Relaxed structures from a DFT study of these cases:
- a 2-atom Pt cluster on monolayer MoS2
- a single Pt adatom on monolayer MoS2
- a 3-atom Pt cluster on monolayer MoS2
- a 4-atom Pt cluster on monolayer MoS2
- a 5-atom Pt cluster on monolayer MoS2
- a 6-atom Pt cluster on monolayer MoS2

They can include metastable forms and reference structures, such as a clean host or a free molecule. Learned potentials proposed many of the starting structures, and made any amorphous part.

A slab (Mo16Pt6S32), relaxed in r2SCAN+rVV10:
54
Lattice="12.6896 0 0 6.3448 10.9895 0 0 0 21.6" pbc="T T F"
S 1.589 0.922 1.987
S 4.746 0.912 1.985
S 7.929 0.914 2.016
S 11.108 0.914 2.007
S 3.164 3.668 1.999
S 6.343 3.667 2.036
S 9.519 3.667 2.019
S 12.695 3.667 1.996
S 4.753 6.414 2
S 7.929 6.425 1.989
S 11.111 6.419 1.991
S 14.278 6.409 2.004
S 12.686 9.146 1.989
S 6.342 9.153 1.99
S 9.518 9.157 1.991
S 15.862 9.151 1.995
Mo 3.167 0.003 3.543
Mo 9.513 5.526 3.544
Mo 7.927 8.246 3.544
Mo 6.363 10.98 3.542
Mo 12.661 10.976 3.539
Mo 4.731 2.725 3.556
Mo 7.937 2.742 3.582
Mo 11.123 2.749 3.558
Mo 14.273 2.748 3.556
Mo 3.172 5.494 3.562
Mo 6.351 5.531 3.559
Mo 12.688 5.495 3.554
Mo 11.104 8.241 3.554
Mo 14.274 8.242 3.553
Mo 17.446 8.243 3.556
Mo 15.869 10.97 3.557
S 1.592 0.911 5.108
S 4.758 0.902 5.147
S 7.926 0.865 5.093
S 11.136 0.896 5.11
S 3.164 3.659 5.115
S 6.303 3.688 5.091
S 9.557 3.69 5.093
S 12.7 3.67 5.118
S 4.756 6.421 5.118
S 11.104 6.419 5.109
S 14.273 6.413 5.11
S 15.861 9.145 5.117
S 6.348 9.158 5.112
S 9.514 9.161 5.104
S 12.683 9.154 5.107
S 7.942 6.422 5.152
Pt 5.624 1.158 7.185
Pt 6.805 3.408 7.185
Pt 8.173 5.545 7.192
Pt 8.184 1.03 7.325
Pt 10.737 1.118 7.252
Pt 9.555 3.385 7.322

A slab (Mo16Pt6S32), relaxed in r2SCAN+rVV10:
54
Lattice="12.6896 0 0 6.3448 10.9895 0 0 0 21.6" pbc="T T F"
S 1.571 0.924 1.984
S 4.746 0.908 1.988
S 7.942 0.924 2.002
S 11.111 0.919 1.986
S 3.153 3.674 2.001
S 6.357 3.669 2.002
S 9.526 3.668 2.024
S 12.693 3.674 2.01
S 4.743 6.408 1.999
S 7.938 6.415 1.987
S 11.114 6.408 2.01
S 14.269 6.407 2.024
S 9.517 9.141 1.984
S 12.689 9.135 2.001
S 15.852 9.145 1.999
S 6.34 9.155 1.99
Mo 4.742 2.756 3.53
Mo 6.348 5.518 3.54
Mo 7.926 8.242 3.546
Mo 6.343 10.985 3.546
Mo 9.484 10.97 3.53
Mo 12.689 10.971 3.531
Mo 15.884 10.981 3.54
Mo 11.121 2.737 3.561
Mo 14.27 2.748 3.558
Mo 7.94 2.753 3.57
Mo 9.517 5.515 3.561
Mo 12.686 5.493 3.583
Mo 15.857 5.489 3.575
Mo 11.101 8.237 3.558
Mo 14.268 8.241 3.575
Mo 17.445 8.24 3.55
S 4.728 0.898 5.047
S 1.577 0.902 5.105
S 7.969 0.891 5.088
S 11.117 0.903 5.109
S 6.342 3.708 5.089
S 9.56 3.688 5.125
S 12.698 3.654 5.13
S 4.762 6.419 5.115
S 7.926 6.428 5.109
S 11.1 6.422 5.13
S 14.276 6.411 5.138
S 6.343 9.157 5.102
S 9.501 9.157 5.105
S 15.871 9.157 5.115
S 3.187 3.651 5.151
S 12.686 9.177 5.152
Pt 5.243 1.2 7.132
Pt 4.093 3.462 7.196
Pt 12.969 10.06 7.197
Pt 8.002 1.238 7.329
Pt 9.208 3.483 7.266
Pt 6.661 3.565 7.333

A slab (Mo16Pt6S32, net moment 2 μB), relaxed in r2SCAN+rVV10:
54
Lattice="12.6896 0 0 6.3448 10.9895 0 0 0 21.6" pbc="T T F"
S 1.583 0.918 2.025
S 4.74 0.921 2.019
S 7.938 0.914 1.998
S 11.118 0.914 2.005
S 3.161 3.665 2.01
S 6.329 3.688 1.982
S 9.537 3.672 1.979
S 12.699 3.654 2.01
S 4.757 6.411 2.009
S 7.926 6.419 2.002
S 11.106 6.391 1.982
S 14.282 6.381 1.988
S 12.685 9.147 1.991
S 6.349 9.168 2.015
S 9.499 9.171 1.998
S 15.887 9.159 2.003
Mo 7.929 2.784 3.517
Mo 9.521 5.493 3.545
Mo 11.08 8.222 3.529
Mo 14.292 8.22 3.523
Mo 12.68 10.986 3.54
Mo 12.688 0.003 3.578
Mo 1.587 2.745 3.578
Mo 11.102 2.746 3.557
Mo 4.759 2.767 3.555
Mo 3.17 5.491 3.566
Mo 6.343 5.499 3.56
Mo 12.688 5.491 3.555
Mo 4.768 8.239 3.568
Mo 7.931 8.247 3.565
Mo 9.509 10.985 3.581
Mo 15.879 10.987 3.556
S 7.927 0.97 5.049
S 1.585 0.915 5.139
S 4.766 0.937 5.125
S 11.096 0.921 5.125
S 3.179 3.666 5.126
S 6.355 3.67 5.107
S 9.508 3.668 5.1
S 12.682 3.665 5.12
S 4.759 6.409 5.124
S 7.939 6.41 5.111
S 11.097 6.409 5.103
S 14.273 6.415 5.106
S 9.527 9.143 5.118
S 12.682 9.096 5.06
S 15.857 9.143 5.127
S 6.348 9.155 5.13
Pt 7.846 0.709 7.195
Pt 12.663 9.301 7.209
Pt 5.152 0.605 7.284
Pt 15.449 9.489 7.297
Pt 12.037 10.406 9.425
Pt 14.539 10.599 9.411

A slab (Mo16Pt6S32, net moment 2 μB), relaxed in r2SCAN+rVV10:
54
Lattice="12.6896 0 0 6.3448 10.9895 0 0 0 21.6" pbc="T T F"
S 1.597 0.923 2.038
S 4.716 0.92 2.001
S 7.936 0.909 1.974
S 11.138 0.928 2.015
S 3.146 3.665 2.012
S 6.34 3.679 1.969
S 9.531 3.672 2.015
S 12.697 3.66 2.032
S 4.752 6.405 1.992
S 7.928 6.432 1.991
S 11.118 6.41 2.001
S 14.269 6.392 2.007
S 12.679 9.118 1.964
S 15.869 9.132 1.968
S 6.355 9.166 2.009
S 9.514 9.174 2.022
Mo 4.763 2.763 3.538
Mo 7.912 2.766 3.531
Mo 6.346 5.5 3.537
Mo 9.515 5.521 3.547
Mo 4.758 8.237 3.545
Mo 14.275 8.238 3.538
Mo 12.659 10.956 3.496
Mo 15.889 10.958 3.514
Mo 3.171 0.004 3.6
Mo 14.274 2.748 3.596
Mo 11.105 2.753 3.582
Mo 3.171 5.494 3.562
Mo 12.686 5.493 3.578
Mo 7.93 8.246 3.567
Mo 11.105 8.237 3.557
Mo 6.358 10.985 3.581
S 7.91 0.85 4.976
S 4.818 0.948 5.143
S 11.097 0.896 5.13
S 3.194 3.669 5.125
S 6.344 3.676 5.089
S 9.484 3.715 5.125
S 12.68 3.668 5.146
S 4.765 6.413 5.106
S 7.928 6.41 5.11
S 11.094 6.417 5.121
S 14.28 6.422 5.115
S 6.338 9.146 5.123
S 9.524 9.146 5.131
S 12.693 9.162 5.09
S 15.863 9.151 5.093
S 1.586 0.915 5.155
Pt 8.017 0.896 7.111
Pt 5.583 1.593 7.162
Pt 10.56 1.089 7.3
Pt 9.239 3.344 7.255
Pt 6.95 3.062 8.664
Pt 9.051 1.718 9.31

A slab (Mo16Pt6S32, net moment 2 μB), relaxed in r2SCAN+rVV10:
54
Lattice="12.6896 0 0 6.3448 10.9895 0 0 0 21.6" pbc="T T F"
S 1.584 0.919 2
S 4.755 0.926 2.001
S 7.939 0.92 1.985
S 11.107 0.918 2.002
S 3.17 3.662 1.997
S 6.345 3.659 1.988
S 9.517 3.653 1.989
S 12.691 3.66 2
S 4.755 6.413 1.988
S 7.916 6.402 1.975
S 11.1 6.415 2.032
S 14.283 6.403 2.001
S 6.336 9.163 1.988
S 9.52 9.153 2.032
S 12.681 9.153 2.017
S 15.869 9.163 1.985
Mo 6.353 0.022 3.543
Mo 9.518 0.001 3.55
Mo 7.932 2.745 3.549
Mo 6.342 5.493 3.537
Mo 9.478 5.484 3.542
Mo 7.902 8.213 3.542
Mo 14.299 8.239 3.543
Mo 17.447 8.244 3.549
Mo 0.002 0 3.558
Mo 3.169 0.021 3.562
Mo 1.586 2.747 3.56
Mo 11.104 2.749 3.558
Mo 4.76 2.761 3.552
Mo 3.185 5.489 3.552
Mo 12.706 5.481 3.562
Mo 11.104 8.242 3.6
S 1.579 0.923 5.12
S 4.772 0.934 5.13
S 7.938 0.925 5.108
S 11.101 0.915 5.109
S 3.178 3.666 5.116
S 6.35 3.671 5.107
S 9.508 3.66 5.108
S 12.692 3.654 5.12
S 11.093 6.344 5.106
S 4.768 6.411 5.107
S 7.924 6.406 5.15
S 14.299 6.414 5.13
S 6.337 9.152 5.107
S 9.454 9.182 5.105
S 12.746 9.191 5.088
S 15.874 9.16 5.108
Pt 8.691 6.846 7.196
Pt 4.867 0.28 7.253
Pt 11.239 6.736 7.264
Pt 13.782 6.824 7.253
Pt 9.866 9.109 7.262
Pt 12.582 9.096 7.312

A slab (Mo16Pt6S32, net moment 2 μB), relaxed in r2SCAN+rVV10:
54
Lattice="12.6896 0 0 6.3448 10.9895 0 0 0 21.6" pbc="T T F"
S 1.584 0.916 2.025
S 4.738 0.924 2.019
S 7.938 0.92 1.997
S 11.118 0.916 2.006
S 3.165 3.661 2.01
S 6.33 3.679 1.984
S 9.534 3.668 1.982
S 12.696 3.651 2.009
S 4.755 6.415 2.005
S 7.928 6.42 1.998
S 11.104 6.394 1.978
S 14.281 6.389 1.986
S 12.688 9.143 1.989
S 6.346 9.169 2.013
S 9.501 9.173 1.995
S 15.883 9.153 2.002
Mo 7.931 2.783 3.526
Mo 9.522 5.494 3.543
Mo 11.081 8.223 3.526
Mo 14.292 8.221 3.53
Mo 12.681 10.986 3.537
Mo 12.689 0.004 3.579
Mo 1.588 2.746 3.576
Mo 11.103 2.746 3.561
Mo 4.76 2.766 3.563
Mo 3.17 5.492 3.561
Mo 6.343 5.499 3.554
Mo 12.689 5.491 3.551
Mo 4.769 8.24 3.569
Mo 7.932 8.248 3.56
Mo 9.509 10.985 3.582
Mo 15.879 10.987 3.553
S 1.584 0.916 5.141
S 4.769 0.929 5.128
S 11.093 0.917 5.126
S 7.927 0.962 5.052
S 3.175 3.67 5.128
S 6.354 3.677 5.11
S 9.511 3.672 5.104
S 12.684 3.669 5.12
S 4.761 6.407 5.12
S 7.936 6.409 5.106
S 11.099 6.41 5.101
S 14.272 6.411 5.107
S 9.525 9.14 5.117
S 12.675 9.097 5.065
S 15.86 9.145 5.131
S 6.35 9.154 5.13
Pt 7.819 0.689 7.196
Pt 12.63 9.279 7.218
Pt 5.13 0.587 7.29
Pt 15.432 9.477 7.296
Pt 11.922 10.359 9.43
Pt 14.423 10.534 9.399

A slab (Mo16Pt6S32, net moment 2 μB), relaxed in PBEsol:
54
Lattice="12.5632 0 0 6.2816 10.8801 0 0 0 21.3849" pbc="T T F"
S 7.856 0.908 1.949
S 6.284 3.624 1.946
S 9.423 3.619 1.949
S 4.71 6.35 1.945
S 7.841 6.34 1.938
S 6.275 9.071 1.949
S 15.708 9.07 1.949
S 1.57 0.909 1.959
S 4.708 0.913 1.96
S 10.994 0.908 1.961
S 3.137 3.624 1.95
S 12.565 3.625 1.959
S 14.138 6.341 1.96
S 10.993 6.357 1.999
S 9.432 9.062 1.999
S 12.551 9.059 1.992
Mo 0.001 -0.001 3.519
Mo 3.139 0.022 3.527
Mo 6.285 0.024 3.515
Mo 9.421 -0.001 3.515
Mo 1.57 2.72 3.52
Mo 4.713 2.732 3.509
Mo 7.853 2.719 3.511
Mo 10.993 2.721 3.519
Mo 3.152 5.435 3.509
Mo 6.278 5.438 3.503
Mo 9.389 5.43 3.508
Mo 12.581 5.428 3.527
Mo 7.827 8.136 3.508
Mo 14.156 8.151 3.515
Mo 17.273 8.162 3.511
Mo 10.991 8.159 3.582
S 1.562 0.915 5.083
S 4.72 0.934 5.101
S 7.859 0.918 5.077
S 10.991 0.906 5.074
S 3.147 3.63 5.074
S 6.284 3.633 5.069
S 9.414 3.622 5.073
S 12.566 3.615 5.084
S 4.718 6.346 5.069
S 7.842 6.341 5.108
S 10.982 6.273 5.083
S 14.162 6.341 5.101
S 6.273 9.062 5.073
S 9.353 9.094 5.082
S 12.622 9.1 5.067
S 15.717 9.067 5.077
Pt 4.816 0.28 7.209
Pt 13.644 6.75 7.209
Pt 8.57 6.761 7.162
Pt 11.112 6.666 7.251
Pt 9.759 9.01 7.25
Pt 12.459 9.006 7.284

A slab (Mo16Pt6S32, net moment 2 μB), relaxed in rev-vdW-DF2:
54
Lattice="12.6803 0 0 6.3402 10.9815 0 0 0 21.5842" pbc="T T F"
S 1.585 0.918 1.983
S 4.753 0.923 1.984
S 7.929 0.917 1.973
S 11.098 0.916 1.986
S 3.167 3.659 1.978
S 6.341 3.659 1.973
S 9.511 3.653 1.973
S 12.683 3.659 1.983
S 4.755 6.408 1.973
S 7.912 6.399 1.963
S 11.095 6.414 2.016
S 14.271 6.4 1.984
S 9.517 9.147 2.016
S 12.67 9.145 2.01
S 6.333 9.156 1.973
S 15.855 9.154 1.973
Mo 6.345 0.024 3.546
Mo 9.509 0 3.547
Mo 7.926 2.744 3.545
Mo 4.756 2.758 3.545
Mo 3.182 5.486 3.545
Mo 6.337 5.489 3.539
Mo 9.477 5.48 3.539
Mo 7.9 8.213 3.539
Mo 14.288 8.228 3.546
Mo 17.435 8.238 3.545
Mo 0.002 0 3.553
Mo 3.168 0.021 3.558
Mo 1.585 2.745 3.555
Mo 11.096 2.747 3.552
Mo 12.697 5.479 3.558
Mo 11.093 8.235 3.604
S 1.577 0.922 5.127
S 4.764 0.938 5.144
S 7.933 0.926 5.119
S 11.094 0.914 5.117
S 3.176 3.664 5.122
S 6.343 3.666 5.116
S 9.502 3.655 5.116
S 12.683 3.65 5.127
S 11.085 6.338 5.119
S 4.761 6.406 5.116
S 14.29 6.402 5.144
S 6.332 9.147 5.116
S 9.446 9.176 5.119
S 12.734 9.182 5.103
S 15.863 9.152 5.119
S 7.918 6.402 5.153
Pt 8.639 6.818 7.244
Pt 4.849 0.276 7.285
Pt 11.203 6.713 7.323
Pt 13.759 6.807 7.285
Pt 9.83 9.091 7.323
Pt 12.568 9.086 7.35

A slab (Mo16Pt6S32, net moment 2 μB), relaxed in PBEsol:
54
Lattice="12.5632 0 0 6.2816 10.8801 0 0 0 21.3849" pbc="T T F"
S 6.267 3.643 1.943
S 9.44 3.632 1.944
S 10.995 6.332 1.942
S 14.138 6.324 1.946
S 1.567 0.906 1.984
S 4.693 0.912 1.982
S 7.857 0.907 1.966
S 11.003 0.905 1.97
S 3.131 3.625 1.968
S 12.568 3.615 1.97
S 4.709 6.35 1.963
S 7.851 6.356 1.959
S 6.285 9.078 1.973
S 9.409 9.082 1.958
S 12.561 9.057 1.956
S 15.727 9.066 1.963
Mo 12.562 0.003 3.542
Mo 1.571 2.719 3.538
Mo 4.711 2.739 3.523
Mo 10.991 2.718 3.526
Mo 7.85 2.754 3.491
Mo 3.139 5.437 3.522
Mo 6.28 5.444 3.516
Mo 9.427 5.439 3.508
Mo 12.563 5.437 3.515
Mo 10.974 8.143 3.496
Mo 14.152 8.139 3.493
Mo 4.723 8.157 3.53
Mo 7.854 8.165 3.524
Mo 9.413 10.876 3.546
Mo 12.554 10.878 3.512
Mo 15.718 10.875 3.526
S 7.846 0.957 5.029
S 12.557 9.006 5.037
S 1.566 0.908 5.105
S 4.709 0.929 5.097
S 10.983 0.908 5.095
S 3.143 3.635 5.091
S 6.29 3.639 5.075
S 9.415 3.635 5.071
S 12.558 3.632 5.086
S 4.714 6.342 5.084
S 7.858 6.345 5.073
S 10.989 6.346 5.07
S 14.131 6.348 5.072
S 15.704 9.043 5.099
S 6.288 9.061 5.095
S 9.431 9.05 5.086
Pt 5.045 0.598 7.245
Pt 7.723 0.671 7.163
Pt 12.529 9.194 7.192
Pt 15.271 9.335 7.258
Pt 11.76 10.269 9.388
Pt 14.255 10.38 9.355

A slab (Mo16Pt6S32, net moment 2 μB), relaxed in rev-vdW-DF2:
54
Lattice="12.6803 0 0 6.3402 10.9815 0 0 0 21.5842" pbc="T T F"
S 1.581 0.915 2.008
S 4.736 0.922 2.004
S 7.932 0.917 1.987
S 11.107 0.914 1.993
S 12.686 3.649 1.995
S 3.161 3.659 1.992
S 6.326 3.677 1.967
S 9.528 3.666 1.968
S 4.753 6.409 1.988
S 7.924 6.415 1.983
S 11.097 6.391 1.966
S 14.27 6.383 1.97
S 12.678 9.139 1.977
S 15.873 9.149 1.986
S 6.344 9.162 1.997
S 9.496 9.165 1.981
Mo 7.924 2.781 3.523
Mo 9.515 5.49 3.542
Mo 12.68 5.487 3.549
Mo 11.075 8.218 3.529
Mo 14.284 8.214 3.525
Mo 12.671 10.98 3.54
Mo 12.679 0.003 3.575
Mo 1.586 2.744 3.573
Mo 11.094 2.743 3.559
Mo 4.756 2.765 3.556
Mo 3.168 5.488 3.557
Mo 6.339 5.495 3.551
Mo 4.767 8.233 3.564
Mo 7.927 8.241 3.558
Mo 9.5 10.977 3.578
Mo 15.865 10.976 3.557
S 1.582 0.915 5.149
S 4.756 0.935 5.136
S 11.086 0.917 5.137
S 7.918 0.963 5.065
S 3.173 3.668 5.135
S 6.348 3.674 5.118
S 9.503 3.669 5.114
S 12.675 3.665 5.13
S 4.757 6.401 5.128
S 7.931 6.404 5.117
S 11.091 6.405 5.114
S 14.263 6.407 5.115
S 6.346 9.146 5.138
S 9.517 9.135 5.128
S 12.675 9.094 5.073
S 15.849 9.13 5.14
Pt 7.805 0.689 7.225
Pt 5.095 0.606 7.314
Pt 12.635 9.276 7.25
Pt 15.419 9.433 7.33
Pt 14.41 10.514 9.444
Pt 11.892 10.362 9.472
